Relaxed structures: Im-3m Mo(100) on I4/mmm WSi2(001)

1 cell of Mo(100) on 1 of WSi2(001), with [010] along [100]; the film is strained by +1.7% and +1.7% in the plane and −1.0% along its normal. The learned potential PET-MAD placed the film on the substrate, for up to three pairs of terminations. DFT then relaxed up to 6 Å on each side of the interface, with the rest of the substrate held and the rest of the film rigid, and the same atoms of each slab alone.

The interface (Mo8Si6W3), relaxed in r2SCAN+rVV10:
17
Lattice="3.2036 0 0 0 3.2036 0 0 0 35.84" pbc="T T F"
Si 1.607 1.6 6.705
W 0.003 3.203 7.982
Si 1.605 1.6 9.232
Si 0.001 3.203 10.537
W 1.602 1.602 11.827
Si 0 0 13.133
Si 1.601 1.602 14.47
W 3.203 0 15.739
Si 1.602 1.601 17.156
Mo 0 3.203 18.567
Mo 1.603 1.601 20.02
Mo 0.001 0 21.61
Mo 1.603 1.602 23.119
Mo 0.001 0 24.697
Mo 1.605 1.604 26.208
Mo 0.004 0.002 27.853
Mo 1.611 1.609 29.164

The strained slab of Im-3m Mo(100) alone (Mo8), relaxed in r2SCAN+rVV10:
8
Lattice="3.2036 0 0 0 3.2036 0 0 0 24" pbc="T T F"
Mo 0.01 0.005 6.747
Mo 1.608 1.604 8.087
Mo 0.005 0.003 9.703
Mo 1.606 1.604 11.207
Mo 0.004 0.002 12.792
Mo 1.608 1.606 14.303
Mo 0.007 0.003 15.948
Mo 1.614 1.611 17.259
